Relaxed surfaces of SrIr6Si4 (P-6m2)

Miller indices refer to the conventional cell with roughly a = 7.1 Å, c = 3.8 Å. A slab's termination, or an adsorbate's site, needn't be the most stable one. Unless it was free, the lattice is the bulk crystal's, which may come from another functional.

A (20-21) slab (30 Ir, 20 Si and 5 Sr atoms), relaxed in r2SCAN with the first 14 atoms held:
55
Lattice="7.0306 0 0 3.5153 9.7978 0 0 0 26.4395" pbc="T T F"
Si 3.515 6.79 11.584
Ir 7.031 6.029 12.543
Si 7.031 8.537 12.47
Ir 2.117 0.744 13.03
Ir 4.914 0.744 13.03
Ir 3.515 3.255 12.952
Sr 7.031 3.007 13.265
Ir 4.927 7.782 13.422
Ir 9.134 7.782 13.422
Si 2.096 5.263 13.51
Si 4.934 5.263 13.51
Si 0 -0.001 13.969
Si 3.515 1.746 14.855
Ir 7.031 9.036 14.928
Sr 3.515 6.867 7.847
Si 7.031 2.64 7.863
Ir 7.031 0.259 7.984
Ir 5.668 4.593 8.338
Ir 8.393 4.593 8.338
Ir 7.031 7.092 8.301
Si 5.66 9.112 8.665
Si 8.402 9.112 8.665
Ir 2.139 1.833 8.846
Ir 4.891 1.833 8.846
Si 3.515 3.875 9.039
Si 7.031 5.567 10.115
Ir 7.031 3.099 10.256
Ir 3.515 0.201 10.587
Ir 5.594 7.542 10.62
Ir 8.467 7.542 10.62
Sr 3.515 9.791 10.878
Ir 2.122 4.787 11.07
Ir 4.909 4.787 11.07
Si 2.102 2.265 11.159
Si 4.928 2.265 11.159
Ir 3.515 6.243 15.303
Ir 2.134 3.76 15.393
Ir 4.896 3.76 15.393
Sr 7.031 6.036 15.619
Ir 1.419 0.973 15.761
Ir 5.612 0.973 15.761
Si 4.968 8.283 15.958
Si 9.093 8.283 15.958
Si 7.031 2.99 16.312
Ir 3.515 2.243 17.343
Si 3.515 4.825 17.332
Ir 3.515 9.294 17.713
Ir 4.912 6.819 17.834
Ir 9.15 6.819 17.834
Ir 5.648 3.982 18.018
Ir 8.413 3.982 18.018
Si 1.345 1.577 18.118
Si 5.686 1.577 18.118
Sr 7.031 9.072 18.428
Si 7.031 5.899 18.559

A (10-11) slab (24 Ir, 16 Si and 4 Sr atoms), relaxed in r2SCAN with the first 16 atoms held:
44
Lattice="7.0306 0 0 3.5153 7.1974 0 0 0 28.0674" pbc="T T F"
Si 7.031 5.481 11.709
Ir 4.927 4.453 12.357
Ir 9.134 4.453 12.357
Ir 5.632 7.187 12.902
Ir 8.429 7.187 12.902
Si 3.515 6.173 13.541
Ir 3.515 2.385 13.66
Sr 7.031 2.047 13.874
Ir 7.031 5.138 14.194
Si 2.096 4.094 14.852
Si 4.934 4.094 14.852
Si 3.515 0.33 14.956
Ir 4.927 6.5 15.604
Ir 9.134 6.5 15.604
Ir 2.117 2.036 16.149
Ir 4.914 2.036 16.149
Ir 7.031 1.094 7.898
Si 1.982 0.036 8.466
Si 5.049 0.036 8.466
Si 7.031 3.334 8.596
Ir 2.118 2.372 9.301
Ir 4.913 2.372 9.301
Ir 5.63 5.12 9.539
Ir 8.431 5.12 9.539
Si 3.515 4.199 10.075
Ir 3.515 0.254 10.377
Sr 3.515 7.175 10.699
Ir 7.031 3.136 11.019
Si 2.114 2.045 11.636
Si 4.916 2.045 11.636
Si 7.031 1.028 16.785
Ir 3.515 4.38 16.809
Sr 7.031 4.113 17.077
Ir 3.515 0.016 17.507
Si 5.001 6.106 18.071
Si 9.06 6.106 18.071
Si 3.515 2.401 18.302
Ir 1.369 1.367 18.795
Ir 5.662 1.367 18.795
Ir 2.094 4.104 19.385
Ir 4.937 4.104 19.385
Ir 3.515 6.382 19.807
Si 7.031 3.104 19.856
Sr 7.031 6.457 20.528

A (21-31) slab (36 Ir, 24 Si and 6 Sr atoms), relaxed in r2SCAN with the first 24 atoms held:
66
Lattice="8.01 0 0 0.5927 10.3924 0 0 0 27.2505" pbc="T T F"
Ir 1.531 7.489 11.647
Si 2.76 1.26 11.656
Sr 0 0 12.238
Ir 8.002 5.214 12.497
Si 7.09 2.888 12.833
Ir 5.825 9.133 12.836
Ir 4.925 1.599 12.901
Si 3.678 7.838 12.896
Ir 2.759 5.527 13.218
Si 7.683 7.609 13.213
Ir 5.525 6.31 13.29
Si 4.599 3.99 13.629
Ir 3.37 10.22 13.621
Sr 1.839 2.73 14.212
Ir 1.832 7.944 14.471
Ir 7.072 1.471 14.81
Si 0.919 5.618 14.806
Si 4.925 0.176 14.87
Ir 6.764 4.329 14.875
Ir 4.598 8.257 15.192
Si 1.512 10.339 15.187
Ir 7.364 9.04 15.263
Ir 4.617 2.557 15.595
Si 6.438 6.72 15.603
Ir 5.834 1.955 7.957
Sr 4.865 4.94 8.036
Ir 5.053 10.197 8.78
Ir 2.116 3.738 8.922
Si 3.785 8.04 8.947
Si 8.039 2.421 8.961
Ir 1.885 6.52 9.046
Si 3.869 2.17 9.174
Ir 7.144 0.116 9.306
Ir 1.83 0.863 9.491
Si 1.511 8.932 9.633
Ir 7.716 4.736 9.678
Sr 6.795 7.65 10.013
Ir 6.166 2.526 10.611
Ir 4.026 6.412 10.809
Si 5.291 0.152 10.906
Si 1.854 5.115 10.935
Ir 3.675 9.263 11.001
Si 5.838 4.902 11.176
Ir 0.921 2.826 11.283
Ir 3.682 3.555 11.322
Sr 3.666 5.467 16.167
Ir 3.098 0.267 16.384
Ir 0.851 4.201 16.731
Si 6.742 2.901 16.83
Si 2.821 8.319 16.828
Ir 0.554 7.096 16.855
Ir 0.611 1.359 17.135
Si 2.759 2.632 17.129
Ir 5.886 0.535 17.213
Si 8.375 9.49 17.538
Ir 6.436 5.363 17.69
Ir 4.943 3.009 18.389
Si 3.992 0.809 18.636
Sr 5.638 8.191 18.585
Si 0.635 5.522 18.73
Ir 2.691 6.914 18.748
Ir 2.558 9.84 18.727
Ir 7.665 3.229 19.015
Ir 2.42 3.985 19.019
Si 4.433 5.304 19.047
Si 1.483 1.78 19.378

A (10-10) slab (24 Ir, 16 Si and 4 Sr atoms), relaxed in r2SCAN with the first 14 atoms held:
44
Lattice="7.0306 0 0 0 7.6763 0 0 0 27.5774" pbc="T T F"
Si 1.419 1.919 12.578
Si 5.612 1.919 12.578
Si 1.419 5.757 12.578
Si 5.612 5.757 12.578
Ir 0 0 13.389
Ir 0 3.838 13.389
Sr 3.515 0 13.789
Sr 3.515 3.838 13.789
Ir 1.399 1.919 15.011
Ir 5.632 1.919 15.011
Ir 1.399 5.757 15.011
Ir 5.632 5.757 15.011
Si 0 0 15.818
Si 0 3.838 15.818
Sr 0 0 7.64
Ir 2.121 1.892 9.015
Ir 4.91 1.892 9.015
Ir 2.121 5.784 9.015
Ir 4.91 5.784 9.015
Si 3.515 3.838 9.55
Si 3.515 0 9.563
Si 0 1.973 10.058
Si 0 5.703 10.058
Ir 1.406 0 10.982
Ir 5.624 0 10.982
Ir 1.424 3.838 10.972
Ir 5.607 3.838 10.972
Ir 3.515 1.91 11.359
Ir 3.515 5.767 11.359
Si 3.515 1.925 16.211
Si 3.515 5.751 16.211
Ir 2.095 0 16.966
Ir 4.935 0 16.966
Ir 2.09 3.838 16.978
Ir 4.941 3.838 16.978
Ir 0 1.908 17.535
Ir 0 5.768 17.535
Si 2.12 1.893 18.666
Si 4.911 1.893 18.666
Si 2.12 5.784 18.666
Si 4.911 5.784 18.666
Ir 3.515 0 19.311
Ir 3.515 3.838 19.321
Sr 0 3.838 20.03

A (10-11) slab (48 Ir, 32 Si and 8 Sr atoms), relaxed in r2SCAN with the first 36 atoms held:
88
Lattice="8.01 0 0 1.8391 12.6348 0 0 0 28.3875" pbc="T T F"
Si 2.759 3.68 11.925
Si 1.513 6.23 11.925
Si 7.683 9.998 11.925
Si 6.438 12.548 11.925
Si 6.764 3.303 12.029
Si 3.678 9.621 12.029
Ir 6.764 0.962 12.677
Ir 4.917 4.743 12.677
Ir 3.678 7.279 12.677
Ir 1.832 11.06 12.677
Ir 0.901 2.796 13.222
Ir 7.683 5.309 13.222
Ir 5.825 9.113 13.222
Ir 4.598 11.626 13.222
Si 0.919 0.449 13.861
Si 5.843 6.766 13.861
Ir 2.439 5.104 13.981
Ir 7.364 11.421 13.981
Sr 3.678 1.796 14.194
Sr 8.603 8.114 14.194
Ir 6.456 3.153 14.514
Ir 3.37 9.47 14.514
Si 6.438 0.811 15.172
Si 4.598 4.579 15.172
Si 3.352 7.129 15.172
Si 9.522 10.896 15.172
Si 8.603 4.202 15.276
Si 5.517 10.519 15.276
Ir 0.593 1.86 15.924
Ir 6.756 5.641 15.924
Ir 5.517 8.178 15.924
Ir 3.671 11.959 15.924
Ir 2.74 3.694 16.469
Ir 1.512 6.207 16.469
Ir 7.664 10.011 16.469
Ir 6.437 12.525 16.469
Sr 9.635 12.538 7.539
Ir 2.786 1.363 8.151
Ir 7.736 7.69 8.184
Si 1.008 2.702 8.753
Si 7.676 5.443 8.767
Si 5.931 9.015 8.782
Si 4.585 11.781 8.766
Si 4.832 2.363 8.89
Si 1.736 8.67 8.9
Ir 4.911 0.039 9.557
Ir 3.049 3.826 9.596
Ir 1.81 6.361 9.602
Ir 7.968 10.177 9.566
Ir 7.051 1.872 9.82
Ir 5.824 4.404 9.85
Ir 2.727 10.727 9.815
Ir 3.968 8.207 9.851
Si 4.046 5.889 10.407
Si 8.951 12.197 10.547
Ir 8.531 4.157 10.685
Ir 5.452 10.499 10.695
Sr 1.814 0.89 11.001
Sr 6.734 7.197 11.007
Ir 4.661 2.266 11.311
Ir 1.57 8.601 11.316
Si 2.764 1.348 17.095
Ir 4.236 5.983 17.128
Si 7.678 7.664 17.1
Ir 9.159 12.295 17.124
Sr 5.553 2.711 17.397
Sr 2.436 9.014 17.392
Ir 8.338 4.074 17.834
Ir 5.237 10.383 17.834
Si 5.11 8.075 18.368
Si 3.336 11.7 18.368
Si 8.228 1.814 18.467
Si 6.485 5.375 18.463
Si 2.462 5.111 18.619
Si 7.382 11.436 18.616
Ir 3.676 0.275 19.119
Ir 2.505 2.713 19.063
Ir 8.603 6.616 19.067
Ir 7.397 9.055 19.119
Ir 6.453 0.786 19.675
Ir 4.59 4.605 19.679
Ir 3.354 7.142 19.707
Ir 9.53 10.889 19.705
Ir 1.135 0.478 20.103
Ir 5.998 6.917 20.107
Si 4.647 2.265 20.171
Si 1.544 8.581 20.181
Sr 4.549 10.049 20.866

A (11-22) slab (42 Ir, 28 Si and 7 Sr atoms), relaxed in r2SCAN:
77
Lattice="8.01 0 0 0 12.1774 0 0 0 27.5349" pbc="T T F"
Ir 0.971 1.145 7.881
Si 0.897 10.971 7.886
Ir 4.384 9.344 8.434
Sr 2.787 6.181 8.463
Si 2.968 1.956 8.817
Si 7.192 2.29 8.805
Ir 7.063 9.744 8.758
Ir 3.035 11.719 8.876
Ir 5.836 7.332 9.395
Ir 1.818 9.384 9.448
Si 5.775 5.03 9.53
Ir 5.212 1.265 9.599
Si 5.317 11.09 9.625
Ir 1.196 3.234 9.88
Ir 3.963 3.7 10.226
Si 7.968 8.099 10.317
Ir 7.951 5.652 10.483
Si 3.987 8.417 10.459
Sr 7.992 12.146 10.493
Ir 6.698 3.24 11.026
Ir 2.811 1.238 11.131
Si 2.765 10.951 11.118
Si 2.186 4.898 11.345
Ir 2.09 7.279 11.328
Ir 6.222 9.348 11.535
Si 4.921 2.04 12.03
Si 0.904 2.437 12.116
Sr 4.878 6.09 12.132
Ir 0.907 9.715 12.117
Ir 4.949 11.772 12.068
Si 7.673 4.866 12.746
Ir 3.657 9.303 12.698
Ir 7.701 7.312 12.753
Ir 7.062 1.236 13.107
Ir 3.092 3.257 13.11
Si 7.098 10.969 13.15
Sr 1.839 0.001 13.767
Ir 5.844 3.651 13.767
Ir 1.839 5.67 13.767
Si 1.839 8.079 13.767
Si 5.844 8.507 13.767
Ir 4.626 1.236 14.428
Ir 0.586 3.257 14.424
Si 4.59 10.969 14.385
Si 4.015 4.866 14.789
Ir 3.987 7.312 14.782
Ir 0.021 9.303 14.837
Si 2.774 2.437 15.419
Sr 6.81 6.09 15.403
Ir 2.771 9.715 15.418
Si 6.767 2.04 15.505
Ir 6.739 11.772 15.466
Ir 5.466 9.348 16
Si 1.492 4.898 16.19
Ir 1.589 7.279 16.206
Ir 0.867 1.238 16.404
Si 0.913 10.951 16.417
Ir 4.99 3.24 16.508
Sr 3.697 12.146 17.042
Ir 3.737 5.652 17.052
Si 7.701 8.417 17.076
Si 3.72 8.099 17.218
Ir 7.725 3.7 17.309
Ir 2.482 3.234 17.655
Ir 6.476 1.265 17.936
Si 6.371 11.09 17.91
Si 5.913 5.03 18.005
Ir 5.853 7.332 18.14
Ir 1.861 9.384 18.087
Si 0.71 1.956 18.718
Si 4.497 2.29 18.73
Ir 0.643 11.719 18.659
Ir 4.625 9.744 18.777
Sr 0.891 6.181 19.072
Ir 7.304 9.344 19.101
Si 2.782 10.971 19.649
Ir 2.707 1.145 19.654

A (21-31) slab (36 Ir, 24 Si and 6 Sr atoms), relaxed in r2SCAN with the first 25 atoms held:
66
Lattice="8.01 0 0 0.5927 10.3924 0 0 0 26.6598" pbc="T T F"
Ir 4.617 2.557 11.057
Si 6.438 6.72 11.065
Sr 3.678 5.46 11.647
Ir 3.078 0.281 11.907
Ir 0.901 4.201 12.245
Si 2.758 8.348 12.242
Si 6.764 2.906 12.305
Ir 0.593 7.059 12.31
Ir 5.844 0.595 12.627
Si 2.759 2.677 12.622
Ir 0.6 1.377 12.699
Ir 6.456 5.287 13.03
Si 8.277 9.45 13.039
Sr 5.517 8.19 13.621
Ir 4.917 3.011 13.88
Si 4.004 0.686 14.216
Ir 2.74 6.931 14.219
Si 0.593 5.636 14.279
Ir 2.432 9.79 14.284
Ir 7.683 3.325 14.601
Si 4.598 5.407 14.596
Ir 2.439 4.108 14.673
Si 1.513 1.788 15.012
Ir 8.295 8.017 15.004
Sr 6.764 0.528 15.595
Sr 8.565 10.296 7.551
Ir 8.16 5.21 8.254
Si 6.86 3.067 8.357
Ir 5.853 9.129 8.36
Ir 4.95 1.558 8.461
Si 3.744 7.836 8.471
Ir 2.731 5.598 8.646
Si 7.579 7.504 8.725
Ir 5.495 6.28 8.928
Si 4.571 4.01 8.996
Ir 3.426 10.167 9.053
Sr 1.882 2.684 9.457
Ir 1.789 7.991 9.928
Ir 7.118 1.464 10.221
Si 4.943 0.174 10.35
Si 0.993 5.618 10.339
Ir 6.758 4.306 10.413
Si 1.533 10.347 10.577
Ir 4.586 8.278 10.711
Ir 7.363 9.035 10.761
Ir 6.764 5.723 15.808
Ir 3.679 2.114 16.195
Si 5.909 3.409 16.239
Ir 4.532 9.648 16.159
Si 2.414 8.365 16.252
Si 6.414 8.093 16.531
Ir 1.509 6.018 16.612
Ir 4.262 6.792 16.56
Si 3.34 4.561 17.002
Ir 1.541 0.423 17.067
Ir 0.599 8.459 17.803
Si 7.613 6.29 18.042
Sr 0.638 3.29 18.052
Si 3.702 0.668 18.228
Ir 5.883 1.958 18.168
Ir 5.595 4.883 18.198
Si 7.562 0.33 18.432
Ir 3.326 8.693 18.446
Ir 6.078 9.458 18.426
Ir 3.618 3.106 18.758
Si 5.135 7.231 18.801

A (30-31) slab (36 Ir, 24 Si and 6 Sr atoms), relaxed in r2SCAN with the first 26 atoms held:
66
Lattice="7.0306 0 0 3.5153 13.0251 0 0 0 25.9921" pbc="T T F"
Si 4.934 9.048 11.115
Si 9.127 9.048 11.115
Si 3.515 2.444 11.288
Sr 7.031 6.786 11.288
Ir 2.117 4.518 11.472
Ir 4.914 4.518 11.472
Ir 7.031 13.018 11.819
Ir 1.411 1.876 12.362
Ir 5.619 1.876 12.362
Si 7.031 3.958 12.531
Ir 3.515 10.366 12.729
Si 4.934 12.441 12.91
Si 9.127 12.441 12.91
Si 3.515 5.837 13.082
Sr 7.031 10.179 13.082
Ir 4.914 7.911 13.266
Ir 9.147 7.911 13.266
Ir 3.515 3.386 13.613
Ir 5.619 5.269 14.156
Ir 8.442 5.269 14.156
Si 7.031 7.351 14.325
Ir 7.031 0.734 14.523
Si 1.419 2.809 14.704
Si 5.612 2.809 14.704
Sr 3.515 0.547 14.877
Si 3.515 9.23 14.877
Sr 3.516 12.955 7.534
Si 7.031 8.737 7.855
Ir 5.66 10.733 7.993
Ir 8.401 10.733 7.994
Ir 7.031 6.436 8.375
Si 3.516 10.184 8.812
Ir 4.901 8.159 8.94
Ir 9.161 8.158 8.94
Sr 7.03 3.422 9.198
Si 2.158 5.687 9.242
Si 4.873 5.687 9.242
Ir 3.515 3.62 9.252
Si 7.031 12.197 9.377
Ir 2.136 1.153 9.654
Ir 4.895 1.153 9.654
Ir 7.031 9.708 10.114
Ir 4.913 11.521 10.596
Ir 9.149 11.521 10.596
Si 7.031 0.583 10.659
Ir 3.516 6.931 10.979
Ir 4.897 11.314 15.022
Ir 9.164 11.315 15.022
Ir 3.515 6.742 15.486
Ir 5.614 8.665 15.845
Ir 8.447 8.665 15.845
Si 7.031 10.697 16.093
Ir 7.03 4.065 16.261
Si 5.671 6.245 16.472
Si 8.39 6.245 16.472
Si 3.515 12.646 16.763
Ir 1.393 1.675 16.852
Ir 5.637 1.675 16.852
Sr 3.515 3.989 17.038
Ir 3.515 10.14 17.201
Ir 5.655 11.948 17.586
Ir 8.406 11.947 17.586
Si 3.515 0.911 17.789
Ir 7.03 7.733 17.975
Si 5.588 9.6 18.167
Si 8.473 9.6 18.167
